Relaxed surfaces of ZnMg3Se4 (Pmn21)

Miller indices refer to the conventional cell with roughly a = 8.3 Å, b = 7.2 Å, c = 6.8 Å. A slab's termination, or an adsorbate's site, needn't be the most stable one. Unless it was free, the lattice is the bulk crystal's, which may come from another functional.

A (010) slab (12 Mg, 16 Se and 4 Zn atoms), relaxed in r2SCAN:
32
Lattice="6.7613 0 0 0 8.3329 0 0 0 26.5282" pbc="T T F"
Se 4.089 4.166 7.024
Se 4.233 0 7.101
Mg 6.438 4.166 7.708
Zn 6.413 0 7.874
Mg 3.473 2.09 8.33
Mg 3.473 6.243 8.33
Se 0.841 2.023 8.455
Se 0.841 6.31 8.455
Se 4.246 2.139 10.839
Se 4.246 6.194 10.839
Mg 0.062 2.076 10.935
Mg 0.062 6.257 10.935
Zn 3.467 4.166 12.004
Mg 3.474 0 12.059
Se 0.994 4.166 12.062
Se 0.891 0 12.183
Se 4.271 4.166 14.345
Zn 0.086 0 14.524
Se 4.374 0 14.466
Mg 0.093 4.166 14.469
Mg 3.442 2.09 15.593
Mg 3.442 6.243 15.593
Se 0.865 2.028 15.689
Se 0.865 6.305 15.689
Se 4.222 2.144 18.073
Se 4.222 6.189 18.073
Mg 0.093 2.076 18.198
Mg 0.093 6.256 18.198
Zn 3.032 4.166 18.654
Mg 3.057 0 18.821
Se 0.853 4.166 19.427
Se 0.709 0 19.504

A (010) slab (12 Mg, 16 Se and 4 Zn atoms), relaxed in r2SCAN:
32
Lattice="6.7613 0 0 0 8.3329 0 0 0 26.3212" pbc="T T F"
Se 4.091 2.133 6.989
Se 4.091 6.199 6.989
Mg 6.432 2.111 7.719
Mg 6.432 6.221 7.719
Zn 3.505 4.166 8.188
Mg 3.455 0 8.251
Se 0.96 4.166 8.376
Se 0.843 0 8.467
Se 4.266 4.166 10.607
Se 4.345 0 10.721
Zn 0.043 0 10.825
Mg 0.081 4.166 10.808
Mg 3.468 2.099 11.894
Mg 3.468 6.234 11.894
Se 0.883 2.015 11.97
Se 0.883 6.318 11.97
Mg 0.088 2.067 14.427
Se 4.264 2.151 14.352
Se 4.264 6.182 14.352
Mg 0.088 6.266 14.427
Mg 3.461 0 15.513
Zn 3.424 4.166 15.496
Se 0.964 4.166 15.601
Se 0.885 0 15.714
Se 4.34 0 17.946
Se 4.223 4.166 17.854
Zn 0.124 0 18.134
Mg 0.074 4.166 18.07
Mg 3.052 2.055 18.602
Mg 3.052 6.278 18.602
Se 0.711 2.033 19.332
Se 0.711 6.3 19.332

A (100) slab (12 Mg, 16 Se and 4 Zn atoms), relaxed in r2SCAN with the first 16 atoms held:
32
Lattice="6.7613 0 0 0 7.2156 0 0 0 28.9605" pbc="T T F"
Se 4.292 1.232 11.326
Zn 6.755 1.216 11.326
Mg 3.39 6.048 11.326
Se 0.81 6.104 11.326
Se 0.803 2.376 13.352
Mg 3.382 2.393 13.42
Mg 0.001 4.823 13.4
Se 4.184 4.84 13.468
Se 4.191 1.112 15.493
Mg 0.009 1.168 15.493
Se 0.911 5.984 15.493
Zn 3.375 6 15.493
Se 4.184 4.84 17.518
Se 0.803 2.376 17.634
Mg 3.382 2.393 17.566
Mg 0.001 4.823 17.586
Se 4.118 1.216 7.019
Se 0.882 5.877 7.031
Mg 6.511 0.807 7.6
Zn 3.094 6.403 7.669
Mg 3.415 2.39 9.166
Mg 0.049 4.826 9.191
Se 4.204 4.859 9.192
Se 0.817 2.366 9.311
Zn 0.025 1.245 19.727
Se 4.291 1.236 19.665
Mg 3.401 6.036 19.71
Se 0.8 6.089 19.676
Mg 3.125 2.732 21.341
Mg 6.481 4.482 21.327
Se 0.728 2.249 21.821
Se 4.108 4.942 21.898

A (120) slab (24 Mg, 32 Se and 8 Zn atoms), relaxed in r2SCAN:
64
Lattice="6.7613 0 0 0 18.1608 0 0 0 27.1787" pbc="T T F"
Se 4.137 1.313 7.04
Se 0.776 3.947 7.393
Mg 6.495 1.704 7.678
Mg 3.142 3.401 7.922
Se 4.157 8.572 7.942
Se 0.925 11.121 8.196
Mg 6.545 8.941 8.578
Se 4.292 15.669 8.703
Zn 3.127 10.523 8.804
Mg 3.498 18.053 9.049
Se 0.864 18.115 9.185
Zn 6.466 16.014 9.447
Mg 0.074 4.799 9.674
Se 4.241 4.725 9.794
Mg 3.452 7.188 9.959
Se 0.86 7.216 10.108
Mg 0.075 11.973 10.43
Se 4.234 11.903 10.482
Mg 3.458 14.368 10.7
Se 0.861 14.413 10.821
Se 4.238 0.986 11.334
Mg 0.064 0.986 11.438
Se 0.97 3.366 11.64
Zn 3.442 3.311 11.662
Se 4.347 8.15 12.191
Zn 0.056 8.13 12.263
Se 0.857 10.471 12.429
Mg 3.444 10.535 12.515
Se 4.239 15.227 13.034
Mg 0.056 15.297 13.112
Mg 3.464 17.678 13.319
Se 0.878 17.721 13.401
Se 4.258 4.264 13.778
Mg 0.084 4.307 13.86
Mg 3.437 6.688 14.066
Se 0.858 6.757 14.145
Mg 0.063 11.45 14.664
Se 4.237 11.513 14.75
Zn 3.436 13.854 14.915
Se 0.966 13.835 14.987
Zn 0.061 0.513 15.517
Se 4.35 0.457 15.539
Mg 3.445 2.837 15.741
Se 0.858 2.837 15.845
Se 4.241 7.572 16.357
Mg 0.077 7.616 16.479
Mg 3.456 10.011 16.749
Se 0.854 10.081 16.697
Se 4.241 14.768 17.071
Mg 0.071 14.797 17.22
Se 0.861 17.259 17.385
Mg 3.454 17.186 17.505
Zn 3.085 5.97 17.732
Se 4.244 3.869 17.993
Mg 0.118 3.931 18.13
Zn 6.507 11.461 18.375
Se 0.911 6.316 18.475
Mg 3.164 13.043 18.601
Se 4.306 10.863 18.983
Se 0.776 13.412 19.237
Mg 6.522 0.422 19.256
Mg 3.115 2.12 19.501
Se 4.157 18.037 19.786
Se 0.756 2.511 20.138

A (110) slab (12 Mg, 16 Se and 4 Zn atoms), relaxed in r2SCAN:
32
Lattice="6.7613 0 0 0 11.0228 0 0 0 24.365" pbc="T T F"
Se 0.918 2.444 7.007
Se 4.161 10.952 7.554
Zn 3.1 2.031 7.772
Mg 6.547 0.487 8.035
Se 0.787 6.404 8.33
Mg 0.133 4.014 8.86
Se 4.263 3.841 8.952
Mg 3.138 6.108 8.97
Mg 3.458 10.24 9.895
Se 0.865 10.283 9.98
Mg 0.089 7.825 10.293
Se 4.259 7.833 10.432
Se 0.875 3.092 11.229
Mg 3.471 3.13 11.325
Zn 0.067 0.794 11.728
Se 4.358 0.772 11.758
Se 0.977 7.101 12.607
Zn 3.448 7.079 12.637
Mg 0.09 4.743 13.04
Se 4.256 4.781 13.136
Se 0.879 0.04 13.933
Mg 3.47 0.048 14.072
Se 4.246 8.613 14.386
Mg 0.077 8.656 14.47
Mg 6.519 1.765 15.395
Se 0.883 4.032 15.413
Mg 3.514 3.859 15.505
Se 4.167 1.469 16.035
Mg 3.167 7.386 16.33
Zn 6.481 5.842 16.593
Se 0.78 7.944 16.811
Se 4.298 5.429 17.358
